Relaxed point defects in Sn4B2O11 (P-1)

Each is one defect in a periodic cell, named by the atoms that it adds and removes. Nearby atoms may have rearranged, and its site needn't be the most stable one. Unless it was free, the lattice is the bulk crystal's, which may come from another functional.

O in place of one Sn atom (B16O89Sn31, charge -1, atomic moments summing to 0.9 μB), loosely relaxed in r2SCAN:
136
Lattice="6.7068 -6.4306 0.0366 -6.7174 -6.4423 -0.0945 0.583 -0.0802 -18.0472" pbc="T T T"
O 2.212 -9.713 -17.666
O -4.444 -6.512 -17.736
O 2.23 -6.493 -17.666
O 2.274 -3.297 -17.656
O 4.272 -8.092 -16.468
Sn -1.142 -6.48 -16.513
O -2.446 -4.903 -16.486
O 0.162 -4.917 -16.452
Sn -1.125 -3.279 -16.458
O 0.188 -1.666 -16.497
O 0.169 -11.332 -16.434
Sn -1.132 -9.721 -16.425
Sn -4.491 -8.139 -16.428
O -2.419 -8.098 -16.419
O 0.153 -8.079 -16.352
Sn 5.584 -6.509 -16.366
Sn -4.492 -4.917 -16.408
Sn 2.234 -8.108 -16.344
Sn 2.222 -4.903 -16.308
O 4.294 -4.892 -16.343
O 2.223 -9.752 -15.063
O -4.528 -6.542 -15.129
O 2.219 -6.525 -15.071
O 2.213 -3.292 -15.063
O -1.169 -3.218 -14.495
O -1.061 -9.735 -14.365
O 5.663 -6.582 -14.313
O -1.417 -6.439 -14.327
O -1.682 -5.248 -13.562
O -3.027 -5.093 -13.375
Sn -1.098 -11.415 -13.167
O -3.203 -8.234 -13.218
O 3.478 -8.104 -13.168
O 1.011 -11.374 -13.089
O 0.844 -8.112 -13.085
Sn -4.528 -6.675 -13.054
O 0.951 -4.946 -13.062
O 3.616 -4.941 -13.111
Sn -1.175 -1.837 -13.079
Sn 2.183 -9.66 -13.003
Sn -1.187 -8.173 -13.006
O 0.88 -1.763 -13
Sn 2.195 -6.477 -12.949
Sn 2.186 -3.406 -12.944
O -1.166 -9.869 -11.748
O 5.532 -6.55 -11.703
O -1.334 -6.83 -11.617
O -1.456 -3.138 -11.629
O -4.224 -6.551 -11.089
O 2.438 -9.892 -11.041
O 2.46 -6.678 -10.96
O 2.488 -3.356 -10.95
B -0.762 -9.691 -10.425
B -0.838 -6.538 -10.403
B 5.945 -6.416 -10.383
B -0.868 -3.149 -10.424
O 0.382 -12.137 -10.273
O 0.386 -8.97 -10.227
O 0.336 -5.837 -10.233
O 0.362 -2.525 -10.232
B -5.01 -6.119 -10.105
B 1.696 -9.397 -10.047
B 1.644 -6.209 -10.015
B 1.661 -2.934 -10.001
O -1.524 -10.125 -9.401
O 5.2 -6.87 -9.351
O -1.569 -6.904 -9.303
O -1.527 -3.686 -9.348
O -4.559 -6.091 -8.783
O 2.167 -9.354 -8.734
O 2.113 -6.115 -8.689
O 2.115 -2.865 -8.669
B -1.071 -10.048 -8.091
B -1.068 -3.637 -8.064
B -1.088 -6.833 -8.032
B 5.645 -6.816 -8.037
O 0.243 -10.468 -7.86
O 0.223 -7.277 -7.791
B -5.31 -6.546 -7.76
O 0.241 -4.075 -7.802
O 0.249 -0.804 -7.835
B 1.406 -9.768 -7.701
B 1.374 -6.551 -7.66
B 1.383 -3.342 -7.654
O -1.845 -9.56 -7.125
O -1.849 -6.321 -7.06
O 4.87 -6.339 -7.062
O -1.832 -3.128 -7.088
O 1.842 -9.605 -6.372
O -4.872 -6.395 -6.428
O 1.832 -6.387 -6.334
O 1.832 -3.178 -6.324
O -0.304 -11.239 -5.104
Sn -1.641 -9.627 -5.14
O -0.304 -8.029 -5.056
Sn -1.635 -6.41 -5.101
Sn 5.075 -6.402 -5.07
Sn -1.633 -3.185 -5.115
O -0.295 -1.577 -5.057
Sn 1.734 -11.22 -5.005
O -2.949 -8.021 -4.992
Sn 1.734 -8.004 -4.981
O -2.946 -4.792 -4.964
O -0.303 -4.801 -5.03
Sn 1.735 -4.786 -4.96
Sn 1.741 -1.567 -4.962
O 3.763 -8.004 -4.941
O 3.768 -4.791 -4.928
O -5.018 -6.404 -3.794
O 1.691 -9.62 -3.734
O 1.699 -6.403 -3.712
O 1.699 -3.178 -3.704
O -1.625 -9.637 -3.064
O -1.628 -6.414 -3.051
O 5.092 -6.4 -2.99
O -1.622 -3.177 -3.046
Sn -1.666 -11.239 -1.772
O -3.718 -8.027 -1.763
Sn -1.664 -8.036 -1.775
Sn -1.658 -4.796 -1.775
O 0.393 -11.238 -1.71
Sn 1.688 -9.626 -1.665
O 0.391 -8.021 -1.702
O 2.991 -8.018 -1.692
Sn 5.051 -8.008 -1.695
Sn -5.019 -6.42 -1.731
O -3.718 -4.804 -1.748
O 0.392 -4.801 -1.705
O 2.998 -4.799 -1.686
O 0.399 -1.583 -1.676
Sn 1.691 -6.406 -1.648
Sn 1.693 -3.195 -1.642
O -1.689 -6.424 -0.484
O -1.687 -3.208 -0.456
O -1.683 -9.629 -0.441
O 5.025 -6.399 -0.384

O in place of one Sn atom (B16O89Sn31, charge -3, atomic moments summing to 0.9 μB), loosely relaxed in r2SCAN:
136
Lattice="6.7068 -6.4306 0.0366 -6.7174 -6.4423 -0.0945 0.583 -0.0802 -18.0472" pbc="T T T"
O 2.261 -9.753 -17.689
O -4.41 -6.501 -17.745
O 2.254 -6.5 -17.685
O 2.291 -3.316 -17.667
Sn -1.114 -6.516 -16.551
O 0.207 -1.671 -16.609
O 0.185 -11.351 -16.487
O -2.417 -8.135 -16.511
O 0.181 -8.134 -16.535
O 4.279 -8.104 -16.516
O -2.415 -4.931 -16.503
O 0.189 -4.931 -16.539
Sn -1.117 -9.745 -16.431
Sn -4.485 -8.14 -16.432
Sn 2.241 -8.127 -16.361
Sn 5.604 -6.533 -16.352
O 4.299 -4.913 -16.377
Sn -1.11 -3.303 -16.392
Sn -4.459 -4.922 -16.343
Sn 2.229 -4.915 -16.299
O -4.548 -6.569 -15.152
O 2.168 -9.719 -15.104
O 2.193 -6.543 -15.082
O 2.217 -3.294 -15.075
O -1.08 -6.711 -14.493
O -1.018 -3.112 -14.493
O -1.083 -9.735 -14.393
O 5.635 -6.565 -14.33
O -1.075 -5.455 -13.943
O -3.278 -4.955 -13.28
Sn -1.124 -11.409 -13.162
O -3.17 -8.191 -13.222
O 3.51 -8.111 -13.156
O 3.615 -4.934 -13.117
Sn -1.134 -1.815 -13.087
O 0.856 -11.363 -13.024
Sn 2.3 -9.782 -12.974
Sn -1.133 -8.186 -13.011
O 0.914 -8.18 -13.022
Sn -4.436 -6.535 -13.011
O 1.029 -4.934 -13.017
O 0.94 -1.683 -12.958
Sn 2.223 -6.519 -12.938
Sn 2.214 -3.346 -12.938
O -1.228 -9.847 -11.722
O 5.487 -6.552 -11.675
O -1.319 -6.865 -11.61
O -1.428 -3.092 -11.609
O 2.382 -9.83 -10.956
O -4.298 -6.622 -10.997
O 2.452 -6.639 -10.934
O 2.486 -3.339 -10.93
B -0.823 -9.668 -10.416
B -0.853 -6.508 -10.421
B 5.909 -6.413 -10.373
B -0.859 -3.108 -10.412
O 0.326 -12.119 -10.214
O 0.302 -8.929 -10.166
O 0.317 -5.798 -10.221
O 0.368 -2.49 -10.177
B -5.063 -6.108 -10.062
B 1.627 -9.33 -10.007
B 1.624 -6.164 -10.015
B 1.671 -2.894 -9.988
O -1.578 -10.129 -9.383
O 5.17 -6.883 -9.328
O -1.609 -6.809 -9.303
O -1.535 -3.639 -9.333
O 2.094 -9.245 -8.676
O 2.085 -6.063 -8.676
O -4.609 -6.015 -8.727
O 2.13 -2.83 -8.646
B -1.116 -10.04 -8.087
B -1.077 -3.603 -8.057
B -1.133 -6.768 -8.041
B 5.622 -6.816 -8.027
O 0.198 -10.439 -7.827
O 0.175 -7.206 -7.776
O 0.235 -4.029 -7.787
O 0.227 -0.794 -7.8
B 1.36 -9.739 -7.672
B -5.339 -6.523 -7.728
B 1.347 -6.52 -7.66
B 1.389 -3.318 -7.647
O -1.896 -9.563 -7.115
O -1.907 -6.302 -7.05
O -1.853 -3.127 -7.07
O 4.845 -6.34 -7.047
O -4.888 -6.403 -6.395
O 1.822 -9.624 -6.344
O 1.831 -6.397 -6.333
O 1.842 -3.182 -6.312
O -0.315 -11.255 -5.102
Sn -1.655 -9.645 -5.14
O -0.312 -8.043 -5.077
Sn -1.65 -6.423 -5.103
Sn 5.063 -6.422 -5.062
Sn -1.644 -3.205 -5.104
O -0.303 -1.596 -5.059
Sn 1.724 -11.233 -4.979
O -2.96 -8.033 -4.981
Sn 1.725 -8.014 -4.98
O -0.306 -4.816 -5.046
Sn 1.729 -4.798 -4.962
O 3.752 -8.022 -4.938
O -2.96 -4.802 -4.945
O 3.757 -4.81 -4.917
Sn 1.732 -1.58 -4.949
O -5.03 -6.424 -3.779
O 1.676 -9.625 -3.727
O 1.685 -6.416 -3.716
O 1.688 -3.194 -3.7
O -1.62 -9.656 -3.081
O -1.613 -6.43 -3.065
O 5.095 -6.427 -2.996
O -1.61 -3.185 -3.048
Sn -1.66 -8.058 -1.779
O -3.715 -8.045 -1.801
O -3.71 -4.821 -1.803
Sn -1.657 -4.805 -1.771
O 0.394 -11.255 -1.747
Sn 1.696 -9.649 -1.651
O 0.395 -8.04 -1.724
O 2.994 -8.034 -1.726
Sn 5.053 -8.027 -1.668
Sn -5.013 -6.43 -1.705
O 0.395 -4.817 -1.729
O 2.998 -4.817 -1.731
Sn 5.054 -4.821 -1.681
O 0.404 -1.598 -1.689
Sn 1.696 -6.425 -1.645
Sn 1.698 -3.212 -1.629
O -1.694 -9.66 -0.477
O -1.698 -6.438 -0.525
O 5.015 -6.411 -0.397
O -1.695 -3.228 -0.447

B in place of one O atom (B17O87Sn32, charge +1), loosely relaxed in r2SCAN:
136
Lattice="6.7068 -6.4306 0.0366 -6.7174 -6.4423 -0.0945 0.583 -0.0802 -18.0472" pbc="T T T"
O 2.369 -9.769 -17.633
O 2.319 -6.523 -17.646
O 2.323 -3.305 -17.622
O 0.385 -11.554 -17.015
Sn -1.119 -9.722 -16.547
O 0.253 -8.184 -16.529
Sn -0.986 -6.533 -16.46
O 0.278 -4.922 -16.461
Sn -1.01 -3.316 -16.465
O 0.221 -1.676 -16.493
O 4.336 -8.154 -16.391
Sn -4.401 -8.078 -16.357
O -2.326 -8.105 -16.374
O -2.269 -4.927 -16.395
O 4.414 -4.947 -16.358
Sn 2.286 -8.152 -16.339
Sn 5.585 -6.588 -16.315
Sn -4.273 -4.961 -16.257
Sn 2.307 -4.908 -16.32
O 2.21 -9.764 -15.032
O 2.279 -6.541 -15.049
O 2.283 -3.297 -15.033
O -4.563 -6.518 -14.946
O -0.969 -9.817 -14.476
O -0.998 -6.544 -14.406
O -1.019 -3.314 -14.388
O 5.732 -6.527 -14.309
O -3.104 -8.168 -13.174
Sn -1.078 -8.17 -13.176
O -3.109 -4.935 -13.15
Sn -1.079 -11.372 -13.114
O 3.607 -8.149 -13.126
Sn -1.078 -4.944 -13.12
O 3.614 -4.936 -13.116
Sn -1.07 -1.739 -13.071
O 0.962 -8.15 -13.036
Sn 2.293 -6.541 -12.951
O 0.964 -4.933 -13.032
O 0.948 -11.347 -12.935
Sn 2.296 -9.758 -12.921
Sn -4.42 -6.552 -12.9
Sn 2.298 -3.33 -12.934
O 0.958 -1.727 -12.932
O -1.197 -9.754 -11.8
O -1.187 -6.57 -11.78
O 5.525 -6.556 -11.683
O -1.194 -3.357 -11.737
O 2.499 -6.585 -10.971
O 2.526 -9.78 -10.94
O -4.187 -6.61 -10.931
O 2.494 -3.389 -10.941
B -0.759 -9.628 -10.469
B -0.765 -6.424 -10.449
B -0.763 -3.219 -10.406
O 0.395 -8.934 -10.264
B 5.951 -6.435 -10.349
O 0.386 -5.711 -10.254
O 0.389 -12.182 -10.232
O 0.387 -2.511 -10.211
B 1.704 -9.342 -9.991
B -5.011 -6.15 -9.99
B 1.698 -6.126 -10.013
B 1.701 -2.928 -9.977
O -1.523 -10.124 -9.477
O -1.526 -6.884 -9.436
O 5.18 -6.912 -9.352
O -1.528 -3.685 -9.4
O 2.105 -9.305 -8.657
O -4.605 -6.083 -8.661
O 2.126 -6.083 -8.686
O 2.129 -2.874 -8.651
B -1.121 -10.063 -8.15
B -1.098 -6.824 -8.113
B -1.096 -3.622 -8.08
B 5.602 -6.847 -8.03
O 0.178 -10.47 -7.852
O 0.21 -7.253 -7.868
O 0.211 -4.04 -7.829
O 0.197 -0.839 -7.796
B 1.337 -9.773 -7.656
B -5.381 -6.559 -7.669
B 1.361 -6.544 -7.679
B 1.36 -3.32 -7.639
O -1.95 -9.59 -7.219
O -1.886 -6.344 -7.153
O 4.803 -6.343 -7.089
O -1.893 -3.128 -7.132
O 1.758 -9.637 -6.319
O -4.987 -6.406 -6.331
O 1.786 -6.398 -6.343
O 1.772 -3.166 -6.302
Sn -1.73 -9.608 -5.25
Sn -1.716 -6.404 -5.164
Sn -1.721 -3.2 -5.154
O -0.393 -11.226 -5.071
O -0.38 -8.021 -5.132
Sn 5.002 -6.405 -5.115
O -0.378 -4.805 -5.07
O -3.034 -7.999 -5.046
Sn 1.656 -8.021 -4.985
O -3.03 -4.809 -4.997
Sn 1.662 -4.798 -4.98
O -0.384 -1.591 -5.02
Sn 1.652 -11.239 -4.933
O 3.687 -8.01 -4.942
O 3.703 -4.795 -4.896
Sn 1.656 -1.577 -4.879
O 1.593 -9.623 -3.668
O -5.134 -6.404 -3.677
O 1.605 -6.422 -3.708
O 1.665 -3.227 -3.676
O -1.723 -9.526 -3.171
O -1.686 -6.42 -3.071
O -1.755 -3.233 -3.084
O 5.022 -6.394 -3.012
Sn 4.807 -4.691 -1.946
Sn 5.019 -8.057 -1.802
Sn -1.726 -8.006 -1.781
Sn -1.748 -4.816 -1.782
O 0.303 -1.734 -1.786
O -3.788 -8.076 -1.748
O 2.986 -7.971 -1.652
O 2.869 -4.861 -1.677
O -3.812 -4.83 -1.741
Sn 1.708 -9.612 -1.616
O 0.336 -8.067 -1.631
Sn -5.068 -6.533 -1.578
Sn 1.569 -6.446 -1.644
O 0.299 -4.844 -1.649
Sn 1.595 -3.249 -1.607
O 0.061 -10.982 -1.459
O -1.92 -9.63 -0.525
O -1.759 -6.425 -0.46
O -1.737 -3.198 -0.471
B -0.078 -11.958 -0.371
O 5.348 -6.272 -0.443

B in place of one O atom (B17O87Sn32, charge +3), loosely relaxed in r2SCAN:
136
Lattice="6.7068 -6.4306 0.0366 -6.7174 -6.4423 -0.0945 0.583 -0.0802 -18.0472" pbc="T T T"
O 2.285 -9.752 -17.638
O 2.281 -6.507 -17.64
O 2.28 -3.316 -17.638
O 0.303 -11.492 -16.875
Sn -1.246 -9.68 -16.514
O 0.147 -8.173 -16.521
O -2.461 -8.064 -16.495
Sn -1.071 -6.518 -16.468
O -2.361 -4.922 -16.461
O 0.202 -4.916 -16.455
Sn -1.068 -3.312 -16.457
O 0.149 -1.643 -16.485
O 4.246 -8.185 -16.399
Sn 2.184 -8.114 -16.335
Sn 2.23 -4.904 -16.302
O 4.328 -4.924 -16.332
Sn -4.336 -4.843 -16.271
Sn 2.205 -1.695 -16.34
Sn 5.442 -6.606 -16.234
O -4.572 -6.505 -15.175
O 2.131 -9.71 -15.03
O 2.232 -6.523 -15.048
O 2.212 -3.276 -15.05
O -1.046 -9.778 -14.474
O -1.065 -6.53 -14.425
O -1.073 -3.295 -14.395
O 5.676 -6.513 -14.278
O -3.15 -8.121 -13.25
O -3.162 -4.919 -13.252
Sn -1.114 -8.14 -13.159
Sn -1.127 -11.345 -13.099
O 3.567 -8.129 -13.14
Sn -1.114 -4.928 -13.127
O 0.93 -4.9 -13.051
O 3.569 -4.902 -13.146
O 0.919 -11.34 -13.046
O 0.922 -8.121 -13.04
Sn -4.455 -6.524 -12.975
Sn -1.113 -1.725 -13.044
O 0.929 -1.677 -13.018
Sn 2.254 -9.726 -12.916
Sn 2.259 -6.514 -12.943
Sn 2.261 -3.292 -12.941
O -1.213 -9.727 -11.801
O -1.22 -6.537 -11.785
O 5.5 -6.529 -11.684
O -1.222 -3.347 -11.743
O -4.206 -6.571 -11.007
O 2.501 -6.565 -10.972
O 2.498 -3.338 -10.965
O 2.508 -9.804 -10.95
B -0.76 -9.613 -10.462
B -0.77 -6.401 -10.448
B -0.768 -3.21 -10.408
O 0.386 -12.149 -10.261
O 0.397 -8.923 -10.273
B 5.947 -6.407 -10.349
O 0.387 -5.695 -10.278
O 0.382 -2.492 -10.246
B 1.7 -9.347 -9.99
B -5.011 -6.133 -10.035
B 1.696 -6.105 -10.011
B 1.696 -2.9 -9.991
O -1.513 -10.127 -9.476
O -1.512 -6.88 -9.433
O 5.192 -6.895 -9.351
O -1.517 -3.683 -9.399
O 2.111 -9.315 -8.663
O -4.595 -6.102 -8.707
O 2.127 -6.057 -8.689
O 2.122 -2.863 -8.667
B -1.116 -10.081 -8.148
B -1.083 -6.826 -8.108
B -1.086 -3.622 -8.079
B 5.61 -6.838 -8.03
O 0.227 -7.24 -7.853
O 0.186 -10.464 -7.83
O 0.22 -4.034 -7.813
O 0.204 -0.818 -7.779
B 1.357 -9.785 -7.653
B -5.35 -6.568 -7.695
B 1.385 -6.539 -7.676
B 1.382 -3.334 -7.646
O -1.966 -9.648 -7.213
O -1.885 -6.374 -7.143
O 4.796 -6.35 -7.088
O -1.889 -3.14 -7.128
O -4.914 -6.432 -6.353
O 1.806 -9.666 -6.315
O 1.843 -6.417 -6.34
O 1.832 -3.204 -6.309
Sn -1.657 -9.643 -5.268
Sn -1.666 -6.444 -5.164
Sn -1.66 -3.238 -5.161
O -0.339 -11.279 -5.059
O -0.321 -8.054 -5.143
Sn 5.056 -6.451 -5.132
O -0.328 -4.845 -5.063
O -2.969 -8.053 -4.997
Sn 1.712 -8.043 -4.994
Sn 1.711 -4.823 -4.984
O -0.327 -1.619 -5.018
Sn 1.714 -11.275 -4.945
O 3.744 -8.046 -4.894
O -2.969 -4.838 -4.948
Sn 1.719 -1.595 -4.911
O 3.77 -4.821 -4.775
O 1.632 -9.659 -3.657
O -5.058 -6.438 -3.655
O 1.655 -6.447 -3.698
O 1.653 -3.232 -3.676
O -1.514 -9.556 -3.166
O -1.629 -6.459 -3.055
O -1.641 -3.251 -3.068
O 5.114 -6.459 -2.983
Sn 4.81 -4.734 -2.064
O -3.679 -8.181 -1.777
Sn -1.635 -8.048 -1.771
Sn -1.685 -4.846 -1.793
Sn -1.635 -1.668 -1.826
O -3.755 -4.816 -1.707
Sn 1.772 -9.604 -1.626
O 0.407 -8.084 -1.597
O 3.044 -7.97 -1.606
Sn -4.876 -6.55 -1.572
Sn 1.619 -6.446 -1.647
O 0.343 -4.85 -1.634
O 2.906 -4.852 -1.649
Sn 1.608 -3.243 -1.633
O 0.37 -1.612 -1.591
O 0.226 -11.312 -1.318
O -1.742 -9.742 -0.525
O -1.747 -6.449 -0.465
O -1.705 -3.216 -0.46
O 5.242 -6.206 -0.3
B -0.424 -11.754 -0.175

B in place of one O atom (B17O87Sn32, charge +5), loosely relaxed in r2SCAN:
136
Lattice="6.7068 -6.4306 0.0366 -6.7174 -6.4423 -0.0945 0.583 -0.0802 -18.0472" pbc="T T T"
O -4.39 -6.542 -17.695
O 2.246 -6.408 -17.677
O 2.168 -3.254 -17.613
O 2.229 -9.727 -17.54
Sn -0.874 -3.2 -16.685
Sn 2.078 -11.413 -16.465
Sn 2.273 -8.008 -16.506
Sn -1.141 -9.71 -16.445
Sn -4.409 -8.126 -16.393
Sn -1.021 -6.529 -16.41
Sn 5.537 -6.5 -16.353
O 0.121 -11.331 -16.274
O 4.322 -8.222 -16.254
O -2.372 -8.061 -16.317
O 0.249 -8.141 -16.258
O 0.162 -4.864 -16.263
Sn 2.27 -4.854 -16.332
O 4.293 -4.879 -16.29
O 0.23 -1.617 -16.248
O -2.484 -4.656 -16.136
O -4.483 -6.475 -15.061
O 2.257 -6.534 -15.082
B -2.737 -3.934 -14.957
O 2.217 -3.278 -15.011
O 2.658 -10.148 -14.646
O -1.149 -9.726 -14.378
O 5.554 -6.57 -14.265
O -1.292 -6.41 -14.312
O -1.603 -3.545 -14.249
O -3.31 -8.091 -13.22
Sn -1.196 -11.351 -13.141
O 3.402 -8.195 -13.062
Sn -1.312 -8.126 -13.144
O 0.754 -8.008 -13.097
Sn -4.799 -6.67 -13.056
O 0.981 -4.902 -13.146
O 3.536 -4.912 -13.124
O 0.709 -1.844 -13.062
O 0.876 -11.305 -13.03
Sn 2.272 -6.505 -13.011
Sn 5.392 -8.14 -12.948
Sn -0.912 -5.012 -12.879
Sn 2.268 -3.317 -12.94
Sn 1.89 -9.577 -12.632
O -1.261 -9.728 -11.787
O -1.463 -6.552 -11.712
O 5.417 -6.524 -11.677
O -1.281 -3.397 -11.724
O -4.231 -6.49 -11.18
O 2.405 -6.637 -11.037
O 2.462 -3.381 -10.984
O 2.786 -9.997 -10.93
B -0.688 -9.691 -10.483
O 0.635 -9.256 -10.544
B -0.888 -6.469 -10.388
O 0.291 -5.769 -10.403
B -0.8 -3.251 -10.353
O 0.359 -12.206 -10.332
B 5.889 -6.432 -10.332
O 0.353 -2.545 -10.271
B -5.033 -6.161 -10.121
B 1.616 -6.171 -10.059
B 1.906 -9.566 -9.978
B 1.674 -2.948 -9.989
O -1.419 -10.027 -9.435
O -1.533 -7.042 -9.391
O -1.541 -3.76 -9.38
O 5.157 -6.929 -9.343
O -4.562 -6.188 -8.838
O 2.039 -6.1 -8.759
O 2.219 -9.42 -8.681
O 2.118 -2.905 -8.695
B -1.013 -10.056 -8.088
B -1.057 -6.961 -8.061
B 5.623 -6.862 -8.012
B -1.083 -3.68 -8.045
O 0.283 -10.549 -7.896
O 0.259 -7.412 -7.909
O 0.231 -4.097 -7.861
O 0.234 -0.848 -7.864
B -5.326 -6.588 -7.774
B 1.411 -9.822 -7.659
B 1.354 -6.598 -7.699
B 1.369 -3.359 -7.662
O -1.794 -9.564 -7.145
O -1.793 -6.374 -7.137
O 4.845 -6.355 -7.072
O -1.86 -3.149 -7.118
O -4.885 -6.403 -6.458
O 1.815 -9.62 -6.35
O 1.776 -6.402 -6.386
O 1.801 -3.181 -6.348
O -0.324 -11.242 -5.09
Sn -1.66 -9.629 -5.14
O -0.323 -8.025 -5.06
Sn -1.656 -6.419 -5.147
Sn 5.049 -6.394 -5.09
Sn -1.661 -3.188 -5.14
Sn 1.716 -11.237 -5.016
O -2.965 -8.02 -5.001
Sn 1.714 -8.007 -5.006
O -2.961 -4.814 -4.973
O -0.328 -4.809 -5.04
Sn 1.715 -4.785 -5
O -0.324 -1.575 -5.046
Sn 1.72 -1.572 -4.989
O 3.742 -8.002 -4.923
O 3.746 -4.788 -4.927
O -5.036 -6.412 -3.792
O 1.67 -9.624 -3.734
O 1.68 -6.401 -3.735
O 1.678 -3.179 -3.715
O -1.655 -3.183 -3.061
O -1.613 -9.625 -3.02
O -1.638 -6.445 -3.027
O 5.073 -6.359 -2.975
Sn 5.032 -7.987 -1.795
Sn -5.027 -6.42 -1.765
Sn -1.676 -4.818 -1.847
Sn 1.671 -9.619 -1.713
O -3.729 -8.021 -1.676
Sn -1.675 -8.027 -1.747
Sn 1.679 -6.384 -1.715
O -3.735 -4.797 -1.658
Sn 5.035 -4.788 -1.667
Sn 1.676 -3.177 -1.68
O 0.388 -11.236 -1.555
O 0.386 -8.008 -1.559
O 2.969 -8.014 -1.585
O 0.37 -4.789 -1.647
O 2.979 -4.779 -1.612
O 0.374 -1.569 -1.611
O -1.717 -3.202 -0.532
O -1.687 -9.623 -0.397
O -1.716 -6.359 -0.357
O 5.014 -6.437 -0.325

B in place of one O atom (B17O87Sn32, charge -1), loosely relaxed in r2SCAN:
136
Lattice="6.7068 -6.4306 0.0366 -6.7174 -6.4423 -0.0945 0.583 -0.0802 -18.0472" pbc="T T T"
O -4.407 -6.519 -17.751
O 2.305 -9.751 -17.707
O 2.278 -6.518 -17.669
O 2.279 -3.302 -17.651
O 0.183 -8.151 -16.553
O 0.164 -11.358 -16.525
Sn -1.124 -9.749 -16.48
Sn -1.112 -6.542 -16.473
O 0.183 -4.922 -16.481
Sn -1.109 -3.302 -16.455
O 0.189 -1.689 -16.514
Sn -4.48 -8.134 -16.42
O -2.423 -8.142 -16.447
Sn 2.231 -8.141 -16.367
O 4.289 -8.133 -16.381
Sn 5.591 -6.525 -16.397
Sn -4.491 -4.923 -16.418
O 4.289 -4.917 -16.357
O -2.414 -4.922 -16.327
Sn 2.236 -4.915 -16.337
O -4.568 -6.538 -15.159
O 2.126 -9.742 -15.121
O 2.181 -6.53 -15.066
O 2.186 -3.315 -15.046
O -1.087 -9.766 -14.427
O -0.93 -6.625 -14.447
O -0.927 -3.253 -14.428
O 5.628 -6.537 -14.344
O -3.143 -8.22 -13.203
Sn -0.999 -4.949 -13.193
Sn -1.158 -11.378 -13.15
Sn -1.128 -8.176 -13.141
O 3.568 -8.082 -13.15
B -3.113 -4.943 -13.094
O 3.552 -4.93 -13.116
Sn -1.128 -1.713 -13.111
O 0.802 -11.362 -12.977
Sn 2.218 -9.726 -12.954
O 0.925 -8.147 -13.012
Sn -4.498 -6.582 -12.972
Sn 2.272 -6.549 -12.971
O 0.971 -4.927 -13.001
Sn 2.276 -3.311 -12.952
O 0.924 -1.712 -12.983
O -1.257 -9.762 -11.752
O -1.11 -6.653 -11.742
O 5.462 -6.557 -11.672
O -1.164 -3.252 -11.72
O 2.451 -6.566 -10.975
O 2.434 -3.399 -10.954
O 2.409 -9.757 -10.92
O -4.342 -6.733 -10.935
B -0.831 -9.619 -10.433
B -0.755 -6.448 -10.424
B 5.893 -6.415 -10.353
B -0.758 -3.118 -10.404
O 0.314 -12.135 -10.218
O 0.304 -8.889 -10.204
O 0.362 -5.683 -10.192
O 0.393 -2.416 -10.164
B 1.624 -9.293 -9.973
B -5.091 -6.151 -10.016
B 1.678 -6.097 -10.005
B 1.696 -2.871 -9.984
O -1.576 -10.11 -9.414
O -1.549 -6.857 -9.403
O -1.518 -3.606 -9.394
O 5.147 -6.896 -9.329
O 2.132 -6.059 -8.681
O -4.632 -6.015 -8.7
O 2.156 -2.839 -8.661
O 2.066 -9.215 -8.648
B -1.13 -10.048 -8.101
B -1.112 -6.8 -8.091
B -1.079 -3.583 -8.081
B 5.598 -6.829 -8.018
O 0.183 -10.452 -7.85
O 0.201 -7.202 -7.84
O 0.231 -4.003 -7.837
O 0.204 -0.806 -7.802
B 1.334 -9.744 -7.657
B -5.366 -6.53 -7.703
B 1.374 -6.526 -7.672
B 1.395 -3.311 -7.657
O -1.915 -9.584 -7.13
O -1.908 -6.358 -7.118
O 4.816 -6.354 -7.05
O -1.874 -3.141 -7.106
O -4.914 -6.418 -6.381
O 1.794 -9.639 -6.336
O 1.825 -6.409 -6.344
O 1.829 -3.189 -6.324
Sn -1.671 -9.653 -5.151
O -0.335 -11.266 -5.108
O -0.329 -8.046 -5.109
Sn -1.668 -6.437 -5.14
Sn 5.045 -6.432 -5.069
O -0.326 -4.831 -5.09
Sn -1.662 -3.216 -5.125
O -0.324 -1.612 -5.067
Sn 1.705 -11.244 -4.982
O -2.976 -8.04 -4.993
Sn 1.709 -8.022 -4.985
O -2.972 -4.821 -4.979
Sn 1.714 -4.806 -4.973
O 3.736 -8.037 -4.937
O 3.741 -4.818 -4.913
Sn 1.714 -1.593 -4.945
O -5.056 -6.432 -3.78
O 1.653 -9.635 -3.733
O 1.656 -6.421 -3.723
O 1.659 -3.21 -3.703
O -1.627 -9.653 -3.085
O -1.62 -6.44 -3.071
O -1.62 -3.214 -3.056
O 5.084 -6.431 -3.003
O -3.73 -8.051 -1.799
Sn -1.676 -8.052 -1.777
O -3.727 -4.831 -1.805
Sn -1.673 -4.83 -1.779
O 0.378 -11.262 -1.718
Sn 1.682 -9.651 -1.678
O 0.378 -8.041 -1.695
O 2.982 -8.04 -1.735
Sn 5.036 -8.043 -1.709
Sn -5.028 -6.442 -1.724
Sn 1.683 -6.436 -1.657
O 0.383 -4.825 -1.68
O 2.98 -4.825 -1.715
Sn 5.039 -4.825 -1.702
O 0.383 -1.609 -1.665
Sn 1.686 -3.213 -1.637
O -1.731 -9.667 -0.488
O -1.733 -6.434 -0.475
O -1.727 -3.236 -0.457
O 4.986 -6.435 -0.407
